Relaxed structures from a DFT study of atomic N adsorbed on β-Si3N4(0001) with 6.0 NH2 and 6.0 NH per nm²

They can include metastable forms and reference structures, such as a clean host or a free molecule. Learned potentials proposed many of the starting structures, and made any amorphous part.

A slab (H45N70Si45, net moment 1 μB), relaxed in r2SCAN+rVV10 with the first 60 atoms held:
160
Lattice="13.1581 0 0 -6.5791 11.3953 0 0 0 26" pbc="T T F"
H 10.907 0.976 5
H 6.859 1.361 5
H 1.971 1.461 5
H 4.328 4.775 5
H 0.28 5.159 5
H 8.55 5.26 5
H -2.251 8.573 5
H 6.859 8.957 5
H 1.971 9.058 5
H 4.546 1.866 5.36
H -0.657 2.727 5.36
H 9.268 3.005 5.359
H -2.033 5.664 5.36
H 5.922 6.525 5.36
H 2.689 6.803 5.359
H 4.546 9.463 5.36
H -0.657 10.323 5.36
H -3.89 10.602 5.359
N 8.772 0 6.197
Si 10.487 0.212 6.197
Si 7.731 1.379 6.197
Si 1.52 2.207 6.197
N -0.203 2.392 6.197
N 4.609 2.426 6.197
N 8.752 2.779 6.197
N 2.193 3.798 6.197
Si 3.908 4.011 6.197
Si 1.152 5.177 6.197
Si 8.099 6.006 6.197
N -1.97 6.225 6.197
N 6.376 6.191 6.197
N 2.173 6.577 6.197
N -4.386 7.597 6.197
Si -2.672 7.809 6.197
Si 7.731 8.975 6.197
Si 1.52 9.804 6.197
N -0.203 9.989 6.197
N 4.609 10.023 6.197
N -4.406 10.375 6.197
N 4.386 0 7.649
N 10.985 1.02 7.649
N 1.97 1.372 7.649
N 6.782 1.406 7.649
Si 5.059 1.591 7.649
Si -1.152 2.42 7.649
Si 9.251 3.586 7.649
N -2.193 3.799 7.649
N 4.406 4.818 7.649
N 0.203 5.205 7.649
N 8.549 5.171 7.649
Si -1.52 5.389 7.649
Si 5.427 6.218 7.649
Si 2.672 7.384 7.649
N 4.386 7.597 7.649
N -2.173 8.617 7.649
N 1.97 8.969 7.649
N 6.782 9.003 7.649
Si 5.059 9.188 7.649
Si -1.152 10.017 7.649
Si -3.908 11.183 7.649
Si 10.489 0.207 9.097
Si 7.736 1.38 9.105
Si 1.502 2.214 9.098
N -0.217 2.405 9.089
N 4.625 2.42 9.092
N 8.75 2.788 9.088
N 2.195 3.798 9.128
Si 3.915 4 9.101
Si 1.157 5.184 9.1
Si 8.085 5.999 9.104
N -1.958 6.212 9.094
N 6.359 6.189 9.097
N 2.178 6.587 9.091
N -4.38 7.589 9.125
Si -2.663 7.79 9.103
Si 7.741 8.972 9.094
Si 1.524 9.8 9.136
N -0.214 9.983 9.117
N 4.619 10.014 9.095
N -4.411 10.383 9.088
N 2.195 11.39 9.121
N 10.976 1.04 10.526
Si -1.165 2.424 10.546
N 0.207 5.197 10.547
N 6.804 8.977 10.545
Si 5.09 9.184 10.543
Si -1.221 10.03 10.519
Si -3.946 11.206 10.542
N 4.343 0.022 10.594
N 1.926 1.377 10.553
N 6.792 1.374 10.558
Si 5.08 1.592 10.552
Si 9.237 3.584 10.554
N 10.954 3.803 10.645
N 4.405 4.799 10.556
N 8.527 5.164 10.554
Si -1.509 5.38 10.553
Si 5.415 6.201 10.558
Si 2.669 7.38 10.555
N -2.169 8.593 10.572
N 1.988 8.971 10.594
N 4.39 7.597 10.664
N -0.172 2.414 11.938
N 4.564 2.45 11.939
N 8.729 2.697 11.916
N -2.013 6.246 11.936
N 6.417 6.193 11.943
N 2.161 6.487 11.912
N 4.66 10.132 11.89
N -4.424 10.315 11.924
Si 10.506 0.278 12.003
Si 7.735 1.305 12.038
Si 1.52 2.202 12.021
Si 3.888 4.021 12.019
Si 1.129 5.141 12.014
Si 8.111 5.98 12.021
Si -2.694 7.804 12.039
Si 7.724 8.94 12.008
N -0.546 10.219 12.13
N 2.239 11.359 12.126
N 2.185 3.782 12.183
N 8.759 7.573 12.172
Si 1.926 9.667 12.211
H 4.142 1.82 12.62
H 9.439 2.715 12.645
H -0.523 3.076 12.628
H -2.397 5.606 12.629
H 2.862 6.48 12.646
H -3.698 10.306 12.637
H 6.043 6.814 12.653
H -1.346 10.539 12.679
H 4.745 9.642 12.766
N 0.338 9.582 12.903
H 3.585 8.297 13.313
N 10.909 1.13 13.438
N 2.089 1.363 13.425
N 4.327 4.92 13.434
N 0.136 5.076 13.427
N 8.666 5.15 13.428
N 6.91 1.383 13.537
N -2.301 8.649 13.498
N 2.783 8.88 13.496
N 6.75 8.917 13.451
H 1.748 0.426 13.582
H 11.869 1.35 13.647
H 6.104 1.985 13.602
H 8.332 4.212 13.598
H 5.317 5.044 13.597
H -0.484 5.858 13.585
H -1.322 8.752 13.759
H 6.379 9.8 13.775
H 6.767 0.51 14.024
H 2.132 8.354 14.065
H 7.209 8.451 14.223
H 10.379 0.856 14.254
H 2.056 1.909 14.274
H 3.869 4.589 14.274
H 0.644 4.846 14.27
H 8.679 5.695 14.278
H -2.848 8.327 14.284

A slab (H45N70Si45, net moment 1 μB), relaxed in r2SCAN+rVV10 with the first 60 atoms held:
160
Lattice="13.1581 0 0 -6.5791 11.3953 0 0 0 26" pbc="T T F"
H 10.907 0.976 5
H 6.859 1.361 5
H 1.971 1.461 5
H 4.328 4.775 5
H 0.28 5.159 5
H 8.55 5.26 5
H -2.251 8.573 5
H 6.859 8.957 5
H 1.971 9.058 5
H 4.546 1.866 5.36
H -0.657 2.727 5.36
H 9.268 3.005 5.359
H -2.033 5.664 5.36
H 5.922 6.525 5.36
H 2.689 6.803 5.359
H 4.546 9.463 5.36
H -0.657 10.323 5.36
H -3.89 10.602 5.359
N 8.772 0 6.197
Si 10.487 0.212 6.197
Si 7.731 1.379 6.197
Si 1.52 2.207 6.197
N -0.203 2.392 6.197
N 4.609 2.426 6.197
N 8.752 2.779 6.197
N 2.193 3.798 6.197
Si 3.908 4.011 6.197
Si 1.152 5.177 6.197
Si 8.099 6.006 6.197
N -1.97 6.225 6.197
N 6.376 6.191 6.197
N 2.173 6.577 6.197
N -4.386 7.597 6.197
Si -2.672 7.809 6.197
Si 7.731 8.975 6.197
Si 1.52 9.804 6.197
N -0.203 9.989 6.197
N 4.609 10.023 6.197
N -4.406 10.375 6.197
N 4.386 0 7.649
N 10.985 1.02 7.649
N 1.97 1.372 7.649
N 6.782 1.406 7.649
Si 5.059 1.591 7.649
Si -1.152 2.42 7.649
Si 9.251 3.586 7.649
N -2.193 3.799 7.649
N 4.406 4.818 7.649
N 0.203 5.205 7.649
N 8.549 5.171 7.649
Si -1.52 5.389 7.649
Si 5.427 6.218 7.649
Si 2.672 7.384 7.649
N 4.386 7.597 7.649
N -2.173 8.617 7.649
N 1.97 8.969 7.649
N 6.782 9.003 7.649
Si 5.059 9.188 7.649
Si -1.152 10.017 7.649
Si -3.908 11.183 7.649
N 8.772 0.002 9.131
Si 10.492 0.199 9.102
Si 7.736 1.393 9.106
Si 1.509 2.217 9.083
N -0.217 2.393 9.098
N 4.615 2.414 9.096
N 8.762 2.794 9.097
N 2.193 3.804 9.135
Si 3.919 4 9.105
Si 1.158 5.195 9.104
Si 8.085 6.008 9.101
N -1.957 6.213 9.095
N 6.359 6.189 9.095
N 2.181 6.594 9.098
N -4.387 7.597 9.12
Si -2.666 7.8 9.106
Si 7.734 8.981 9.103
Si 1.504 9.806 9.102
N -0.219 9.986 9.094
N 4.618 10.011 9.096
N -4.405 10.388 9.093
N 1.971 1.383 10.537
Si -3.903 11.183 10.549
N 10.993 1.004 10.558
N 6.793 1.422 10.558
Si 5.073 1.583 10.561
Si -1.176 2.412 10.552
Si 9.239 3.61 10.561
N 4.408 4.806 10.56
N 0.22 5.213 10.564
N 8.535 5.184 10.555
Si -1.505 5.395 10.561
Si 5.42 6.211 10.56
Si 2.671 7.407 10.559
N -2.178 8.602 10.557
N 1.953 8.976 10.558
N 6.796 9.01 10.557
Si 5.08 9.188 10.56
Si -1.167 9.999 10.556
N -2.192 11.393 10.627
N -2.193 3.804 10.656
N 4.388 7.601 10.652
Si 1.531 2.268 11.92
N -0.158 2.427 11.945
N 4.548 2.444 11.935
N 8.739 2.736 11.938
N 6.425 6.216 11.941
N -2.002 6.265 11.941
N 2.184 6.526 11.943
N -0.158 10.022 11.932
N 4.568 10.058 11.942
N -4.438 10.36 11.938
Si 10.47 0.232 12.021
Si 7.715 1.37 12.029
Si 3.923 4.022 12.028
Si 1.146 5.179 12.029
Si 8.125 6.024 12.02
Si -2.679 7.835 12.047
Si 7.73 8.979 12.025
Si 1.533 9.813 12.02
N 8.77 0.006 12.181
N 2.203 3.801 12.204
N -4.387 7.617 12.157
H 9.475 2.721 12.641
H -0.472 3.153 12.594
H -2.41 5.638 12.633
H 2.938 6.484 12.629
H 6.088 6.893 12.624
H 4.146 9.425 12.621
H -0.514 10.678 12.627
H 4.234 1.838 12.72
H -3.882 10.704 12.751
H 1.161 0.465 13.364
N 10.897 1.143 13.426
N 6.734 1.282 13.436
N 4.347 4.918 13.441
N 0.149 5.084 13.438
N 8.699 5.208 13.426
N 6.742 8.906 13.439
N 2.099 8.982 13.427
N 1.818 1.261 13.476
N -2.165 8.532 13.528
H -1.183 8.775 13.548
H 11.861 1.397 13.572
H 6.02 1.966 13.63
H 8.354 4.283 13.632
H 5.328 5.135 13.555
H -0.537 5.816 13.568
H 1.781 8.034 13.569
H 6.04 9.614 13.588
N 3.145 0.845 13.766
H -2.688 9.319 13.89
H 1.446 1.886 14.202
H 10.448 0.853 14.283
H 7.18 0.951 14.278
H 3.965 4.524 14.291
H 0.666 4.92 14.291
H 8.779 5.781 14.254
H 7.222 8.652 14.291
H 2.034 9.52 14.281

A slab (H45N70Si45, net moment 1 μB), relaxed in r2SCAN+rVV10 with the first 60 atoms held:
160
Lattice="13.1581 0 0 -6.5791 11.3953 0 0 0 26" pbc="T T F"
H 10.907 0.976 5
H 6.859 1.361 5
H 1.971 1.461 5
H 4.328 4.775 5
H 0.28 5.159 5
H 8.55 5.26 5
H -2.251 8.573 5
H 6.859 8.957 5
H 1.971 9.058 5
H 4.546 1.866 5.36
H -0.657 2.727 5.36
H 9.268 3.005 5.359
H -2.033 5.664 5.36
H 5.922 6.525 5.36
H 2.689 6.803 5.359
H 4.546 9.463 5.36
H -0.657 10.323 5.36
H -3.89 10.602 5.359
N 8.772 0 6.197
Si 10.487 0.212 6.197
Si 7.731 1.379 6.197
Si 1.52 2.207 6.197
N -0.203 2.392 6.197
N 4.609 2.426 6.197
N 8.752 2.779 6.197
N 2.193 3.798 6.197
Si 3.908 4.011 6.197
Si 1.152 5.177 6.197
Si 8.099 6.006 6.197
N -1.97 6.225 6.197
N 6.376 6.191 6.197
N 2.173 6.577 6.197
N -4.386 7.597 6.197
Si -2.672 7.809 6.197
Si 7.731 8.975 6.197
Si 1.52 9.804 6.197
N -0.203 9.989 6.197
N 4.609 10.023 6.197
N -4.406 10.375 6.197
N 4.386 0 7.649
N 10.985 1.02 7.649
N 1.97 1.372 7.649
N 6.782 1.406 7.649
Si 5.059 1.591 7.649
Si -1.152 2.42 7.649
Si 9.251 3.586 7.649
N -2.193 3.799 7.649
N 4.406 4.818 7.649
N 0.203 5.205 7.649
N 8.549 5.171 7.649
Si -1.52 5.389 7.649
Si 5.427 6.218 7.649
Si 2.672 7.384 7.649
N 4.386 7.597 7.649
N -2.173 8.617 7.649
N 1.97 8.969 7.649
N 6.782 9.003 7.649
Si 5.059 9.188 7.649
Si -1.152 10.017 7.649
Si -3.908 11.183 7.649
N 8.773 0 9.131
Si 10.493 0.201 9.102
Si 7.738 1.39 9.102
Si 1.506 2.209 9.102
N -0.219 2.391 9.095
N 4.617 2.413 9.096
N 8.761 2.791 9.094
N 2.192 3.799 9.129
Si 3.913 3.999 9.102
Si 1.158 5.189 9.102
Si 8.087 6.006 9.103
N -1.96 6.211 9.096
N 6.36 6.191 9.097
N 2.18 6.591 9.095
N -4.385 7.597 9.124
Si -2.664 7.796 9.102
Si 7.74 8.985 9.095
Si 1.505 9.805 9.102
N -0.22 9.989 9.097
N 4.618 10.01 9.096
N -4.4 10.39 9.096
N 6.795 9.011 10.548
N 10.992 1.001 10.558
N 1.953 1.379 10.557
N 6.795 1.417 10.556
Si 5.075 1.586 10.557
Si -1.161 2.408 10.558
Si 9.248 3.602 10.555
N 4.404 4.804 10.555
N 0.216 5.218 10.558
N 8.54 5.176 10.554
Si -1.504 5.385 10.559
Si 5.414 6.208 10.557
Si 2.665 7.4 10.556
N -2.169 8.599 10.556
N 1.953 8.975 10.557
Si 5.075 9.183 10.556
Si -1.164 10.003 10.559
Si -3.915 11.201 10.556
N -2.191 3.797 10.65
N 4.384 7.598 10.65
N -2.196 11.394 10.654
N -0.155 2.418 11.94
N 4.567 2.455 11.938
N 8.752 2.726 11.937
N 6.426 6.207 11.927
N -2.012 6.251 11.943
N 2.172 6.526 11.94
N -0.159 10.011 11.942
N 4.566 10.048 11.942
N -4.425 10.33 11.941
Si 10.476 0.228 12.02
Si 7.723 1.364 12.02
Si 1.54 2.211 12.021
Si 3.9 4.027 12.02
Si 1.144 5.162 12.021
Si 8.116 5.997 12.023
Si -2.679 7.822 12.021
Si 7.749 8.942 11.99
Si 1.536 9.806 12.02
N 8.772 -0.001 12.183
N 2.195 3.801 12.184
N 8.773 7.588 12.157
H 4.155 1.824 12.624
H 9.503 2.691 12.626
H -0.494 3.099 12.62
H -2.431 5.625 12.631
H 2.929 6.485 12.621
H 4.132 9.417 12.616
H -3.672 10.285 12.629
H -0.503 10.681 12.629
H 6.051 6.713 12.726
N 10.919 1.124 13.428
N 6.724 1.292 13.429
N 2.105 1.384 13.429
N 4.335 4.921 13.436
N 0.145 5.087 13.429
N 8.672 5.191 13.444
N -2.272 8.73 13.43
N 2.104 8.976 13.429
N 6.787 9.036 13.462
H 6.148 9.822 13.533
H 1.796 0.435 13.584
H 11.893 1.351 13.564
H 6.061 2.041 13.566
H 8.359 4.239 13.573
H 5.314 5.074 13.631
H -0.528 5.826 13.57
H 1.783 8.027 13.56
H -1.3 8.926 13.613
H 10.476 0.828 14.286
H 7.222 1.08 14.282
H 2.072 1.928 14.28
H 3.844 4.633 14.271
H 0.633 4.858 14.283
H 8.484 5.749 14.269
N 6.601 7.998 14.307
H -2.767 8.45 14.265
H 2.016 9.512 14.281
H 5.902 8.303 14.988
